Relaxed surfaces of WRuB4 (P-6m2)

Miller indices refer to the conventional cell with roughly a = 2.9 Å, c = 7.5 Å. A slab's termination, or an adsorbate's site, needn't be the most stable one. Unless it was free, the lattice is the bulk crystal's, which may come from another functional.

A (10-10) slab (20 B, 5 Ru and 5 W atoms), relaxed in r2SCAN with the first 12 atoms held:
30
Lattice="2.9154 0 0 0 7.4879 0 0 0 25.681" pbc="T T F"
B 1.458 1.563 10.736
Ru 1.458 3.744 10.736
B 1.458 5.925 10.736
W 1.458 0 12.42
B 1.458 2.246 12.42
B 1.458 5.242 12.42
B 0 1.563 13.261
Ru 0 3.744 13.261
B 0 5.925 13.261
W 0 0 14.945
B 0 2.246 14.945
B 0 5.242 14.945
W 1.458 0 7.492
B 1.458 2.311 7.582
B 1.458 5.177 7.582
B 0 1.582 7.958
B 0 5.906 7.958
Ru 0 3.744 8.285
W 0 0 9.844
B 0 2.272 9.948
B 0 5.216 9.948
Ru 1.458 3.744 15.727
B 1.458 1.563 15.78
B 1.458 5.925 15.78
W 1.458 0 17.465
B 1.458 2.249 17.543
B 1.458 5.239 17.543
B 0 1.586 18.074
Ru 0 3.744 18.067
B 0 5.902 18.074

A (10-11) slab (20 B, 5 Ru and 5 W atoms), relaxed in r2SCAN with the first 11 atoms held:
30
Lattice="2.9154 0 0 1.4577 7.9022 0 0 0 26.3245" pbc="T T F"
B 1.458 0.246 11.198
B 1.458 7.232 11.777
B 1.458 3.085 12.155
Ru 2.915 1.396 12.474
W 1.458 5.213 12.873
B 2.915 3.463 13.171
B 1.458 7.341 13.59
B 2.915 6.425 14.17
B 2.915 2.278 14.548
Ru 1.458 0.59 14.866
W 2.915 4.406 15.265
B 1.458 4.51 7.563
Ru 2.915 3.071 7.922
B 2.915 5.263 7.856
W 1.458 6.858 8.184
B 2.915 1.105 8.834
B 1.458 0.202 9.294
B 2.915 3.803 9.84
Ru 1.458 2.173 10.155
W 2.915 6.035 10.42
B 1.458 4.299 10.755
B 1.458 2.65 15.589
B 2.915 6.567 15.967
B 1.458 5.652 16.552
B 1.458 1.481 17.069
Ru 1.458 7.738 17.129
W 1.458 3.667 17.658
B 2.915 1.916 17.789
B 1.458 5.849 18.352
B 2.915 5.158 18.519

A (20-21) slab (36 B, 9 Ru and 9 W atoms), relaxed in r2SCAN with the first 20 atoms held:
54
Lattice="2.9154 0 0 1.4577 15.1872 0 0 0 26.162" pbc="T T F"
B 2.915 11.993 11.105
B 1.458 8.225 11.323
W 2.915 14.208 11.478
Ru 1.458 10.376 11.685
B 1.458 1.235 11.851
B 1.458 12.527 12.048
B 1.458 4.189 12.349
B 2.915 0.422 12.568
W 1.458 6.404 12.723
Ru 2.915 2.573 12.93
B 1.458 8.619 13.096
B 2.915 4.723 13.293
B 1.458 11.573 13.594
B 2.915 7.806 13.813
W 1.458 13.788 13.968
Ru 2.915 9.956 14.175
B 2.915 0.816 14.341
B 2.915 12.107 14.538
B 2.915 3.77 14.839
B 1.458 0.002 15.057
B 1.458 4.863 7.578
B 2.915 5.637 7.685
W 1.458 7.251 7.817
Ru 2.915 3.508 8.196
B 1.458 9.516 8.319
B 2.915 8.729 8.548
B 1.458 12.323 8.835
W 1.458 14.643 9.13
Ru 2.915 10.791 9.263
B 2.915 12.99 9.335
B 2.915 1.682 9.383
B 1.458 0.876 9.995
B 2.915 4.534 9.969
W 2.915 6.848 10.155
Ru 1.458 2.974 10.522
B 2.915 9.061 10.668
B 1.458 5.183 10.775
W 2.915 5.979 15.225
Ru 1.458 2.162 15.373
B 2.915 8.208 15.558
B 1.458 4.306 15.806
B 2.915 11.122 16.165
B 1.458 7.41 16.282
Ru 1.458 9.565 16.524
W 2.915 13.364 16.464
B 1.458 11.689 16.841
B 1.458 0.412 16.907
B 1.458 14.845 17.32
B 1.458 3.404 17.469
Ru 2.915 1.785 17.674
W 1.458 5.646 17.693
B 1.458 7.903 18.033
B 2.915 3.95 18.065
B 2.915 7.255 18.308

A (21-30) slab (44 B, 11 Ru and 11 W atoms), relaxed in r2SCAN with the first 24 atoms held:
66
Lattice="7.4879 0 0 0 7.7135 0 0 0 24.6011" pbc="T T F"
B 1.563 4.959 10.551
Ru 3.744 4.959 10.551
B 5.925 4.959 10.551
W 0 1.653 11.187
B 2.246 1.653 11.187
B 5.242 1.653 11.187
B 1.563 0 11.505
Ru 3.744 0 11.505
B 5.925 0 11.505
W 0 4.408 12.142
B 2.246 4.408 12.142
B 5.242 4.408 12.142
B 1.563 2.755 12.46
Ru 3.744 2.755 12.46
B 5.925 2.755 12.46
W 0 7.163 13.096
B 2.246 7.163 13.096
B 5.242 7.163 13.096
B 1.563 5.51 13.414
Ru 3.744 5.51 13.414
B 5.925 5.51 13.414
W 0 2.204 14.05
B 2.246 2.204 14.05
B 5.242 2.204 14.05
W 0 5.997 7.407
B 2.289 5.958 7.367
B 5.199 5.958 7.367
B 1.606 4.52 7.819
B 5.882 4.52 7.819
Ru 3.744 4.54 7.897
B 1.645 7.367 7.93
B 5.843 7.367 7.93
W 0 1.005 8.415
B 2.293 1.054 8.551
B 5.194 1.054 8.551
Ru 3.744 7.165 8.691
W 0 3.875 9.225
B 2.241 3.82 9.274
B 5.246 3.82 9.274
B 1.544 2.211 9.572
Ru 3.744 2.217 9.621
B 5.944 2.211 9.572
W 0 6.653 10.123
B 2.312 6.59 10.322
B 5.176 6.59 10.322
Ru 3.744 0.563 14.329
B 1.557 0.553 14.369
B 5.931 0.553 14.369
B 2.254 4.941 15.008
B 5.234 4.941 15.008
W 0 5.003 15.035
Ru 3.744 3.354 15.309
B 1.551 3.348 15.357
B 5.937 3.348 15.357
W 0 7.709 15.994
B 2.25 7.702 16.035
B 5.238 7.702 16.035
B 1.597 6.134 16.063
Ru 3.744 6.131 16.068
B 5.891 6.134 16.063
W 0 2.643 16.817
B 2.254 2.696 16.809
B 5.234 2.696 16.809
Ru 3.744 1.195 16.959
B 1.605 1.184 17.099
B 5.883 1.184 17.099
